Relaxed structures: AuZn3 with In on 7 of 24 Zn sites

The cell and atoms relaxed within their starting symmetry. The learned potential PET-MAD chose the sites of any additives.

The crystal (Au8In7Zn17), relaxed in r2SCAN:
32
Lattice="7.7824 0.1126 -0.6063 0.1146 7.904 -0.6586 -0.5885 -0.6373 9.4309" pbc="T T T"
In 1.869 5.877 -0.141
In 5.257 4.454 0.657
Zn 2.774 0.697 0.823
In 5.527 0.262 0.965
Au 0.323 4.149 1.36
Zn 2.887 3.176 1.73
In 0.327 1.497 2.279
In 7.082 6.421 2.265
In 3.341 5.886 2.597
Zn 2.947 0.817 3.349
In 5.792 1.979 3.727
Zn 0.953 4.505 4.173
Au 5.285 7.342 4.219
Au 3.337 3.357 4.367
Zn 5.689 4.727 4.384
Au 1.437 7.28 4.476
Zn 1.014 1.993 4.946
Zn 3.404 5.786 5.495
Zn 3.403 1.14 5.944
Zn 7.192 0.834 6.04
Au 7.354 3.499 6.104
Zn -0.177 5.982 6.198
Zn 4.742 3.498 6.696
Zn 2.181 3.644 6.948
Zn 5.025 -0.333 7.465
Zn 1.971 -0.337 7.674
Zn 6.348 5.211 7.941
Au 3.725 5.644 8.062
Zn 6.186 2.092 8.323
Au 3.55 1.72 8.553
Zn 0.964 2.141 8.797
Au -0.308 -0.377 9.109
